Relaxed structures: I41/amd ScVO4(110) on P42/mnm TiO2(100)

1 cell of ScVO4(110) on 2 of TiO2(100), with [1-11] along [01-1]; the film is strained by −3.3% and −4.2% in the plane and +4.6% along its normal. The learned potential PET-MAD placed the film on the substrate, for up to three pairs of terminations. DFT then relaxed up to 6 Å on each side of the interface, with the rest of the substrate held and the rest of the film rigid, and the same atoms of each slab alone.

The interface (64 O, 8 Sc, 16 Ti and 8 V atoms), relaxed in r2SCAN+rVV10:
96
Lattice="2.9574 4.5875 0 -2.9574 4.5875 0 0 0 51.2" pbc="T T F"
O -0.002 1.715 6.692
O -0.002 6.302 6.692
Ti -1.482 6.798 7.667
Ti 1.475 6.798 7.667
O 0.003 3.413 8.449
O 0.003 8 8.449
O -1.478 5.592 9.035
O 1.48 5.592 9.035
Ti -0.01 4.555 9.909
Ti -0.01 9.142 9.909
O -1.479 3.74 10.803
O 1.478 3.74 10.803
O 0.001 1.45 11.318
O 0.001 6.037 11.318
Ti -1.479 2.294 12.222
Ti 1.479 2.294 12.222
O 0 3.192 13.12
O 0 7.779 13.12
O -1.479 5.485 13.618
O 1.479 5.485 13.618
Ti 0 0 14.516
Ti 0 4.588 14.516
O -1.479 3.689 15.414
O 1.479 3.689 15.414
O 0 1.396 15.912
O 0 5.983 15.912
Ti -1.479 2.294 16.81
Ti 1.479 2.294 16.81
O 0 3.192 17.708
O 0 7.779 17.708
O -1.479 5.485 18.205
O 1.479 5.485 18.205
Ti 0 0 19.103
Ti 0 4.588 19.103
O -1.489 3.697 20.009
O 1.492 3.689 19.998
O -0.005 1.406 20.478
O 0.011 5.973 20.505
Ti 1.429 2.326 21.382
Ti 1.497 6.849 21.398
O 0.014 3.184 22.277
O -0.009 7.736 22.331
O -1.538 5.465 22.749
O 1.537 5.474 22.795
Ti 0.041 9.065 23.638
Ti -0.037 4.78 23.73
O -1.459 3.786 24.616
O 1.49 3.748 24.696
O -0.077 6.165 24.858
O 0.004 1.369 25.251
V 1.198 2.398 25.894
Sc 1.267 6.98 26.184
O 0.177 3.319 26.911
O -0.752 6.369 27.147
O -2.111 3.906 27.569
O 1.547 5.609 27.704
Sc -0.298 4.755 28.5
V 2.676 4.686 28.579
O 1.641 3.721 29.478
O -2.216 5.603 29.541
O -0.718 3.341 30.08
O 0.136 6.043 30.134
V 1.196 7.002 31.038
Sc 1.197 2.412 31.065
O -0.67 1.543 31.999
O 0.103 7.865 32.002
O 0.811 3.835 32.604
O -1.376 5.572 32.601
Sc 2.677 4.709 33.535
V -0.282 4.705 33.563
O -1.321 3.758 34.5
O 0.752 5.661 34.496
O 0.158 1.467 35.111
O -0.726 7.956 35.117
V 1.196 2.414 36.05
Sc 1.197 7 36.077
O 0.103 3.278 37.014
O -0.67 6.131 37.011
O -2.146 3.835 37.616
O 1.582 5.572 37.613
Sc -0.28 4.709 38.547
V 2.675 4.704 38.575
O 1.62 3.775 39.51
O -2.186 5.641 39.506
O -0.709 3.341 40.119
O 0.141 6.074 40.125
V 1.198 7 41.043
Sc 1.2 2.412 41.122
O -0.673 1.477 41.952
O 0.112 7.93 41.959
O 0.707 3.719 42.712
O -1.284 5.711 42.743
Sc 2.683 4.708 43.432
V -0.277 4.707 43.727
O -1.584 3.99 44.55
O 1.037 5.402 44.56

The strained slab of I41/amd ScVO4(110) alone (32 O, 8 Sc and 8 V atoms), relaxed in r2SCAN+rVV10:
48
Lattice="2.9574 4.5875 0 -2.9574 4.5875 0 0 0 33.6" pbc="T T F"
O -0.343 7.588 7.048
O -0.028 1.611 7.1
V 1.278 2.358 7.901
Sc 1.29 6.952 8.176
O 0.276 3.407 8.843
O -0.74 5.995 8.975
O -2.069 3.725 9.666
O 1.656 5.597 9.678
Sc -0.211 4.648 10.511
V 2.744 4.647 10.575
O 1.684 3.71 11.483
O -2.133 5.554 11.532
O -0.635 3.285 12.109
O 0.203 6.011 12.11
V 1.262 6.944 13.042
Sc 1.263 2.354 13.069
O -0.605 1.485 14.003
O 0.169 7.807 14.007
O 0.876 3.777 14.608
O -1.31 5.514 14.605
Sc 2.743 4.651 15.539
V -0.217 4.646 15.567
O -1.255 3.7 16.504
O 0.818 5.603 16.5
O 0.224 1.409 17.116
O -0.66 7.898 17.121
V 1.262 2.356 18.054
Sc 1.263 6.942 18.081
O 0.169 3.22 19.018
O -0.605 6.073 19.015
O -2.081 3.777 19.62
O 1.647 5.514 19.617
V 2.741 4.646 20.579
Sc -0.215 4.651 20.551
O 1.685 3.717 21.514
O -2.121 5.583 21.51
O -0.644 3.282 22.123
O 0.206 6.016 22.129
V 1.264 6.942 23.047
Sc 1.265 2.354 23.127
O -0.607 1.419 23.956
O 0.178 7.872 23.963
O 0.773 3.661 24.716
O -1.218 5.653 24.747
Sc 2.748 4.65 25.436
V -0.212 4.649 25.731
O -1.518 3.932 26.555
O 1.103 5.344 26.564
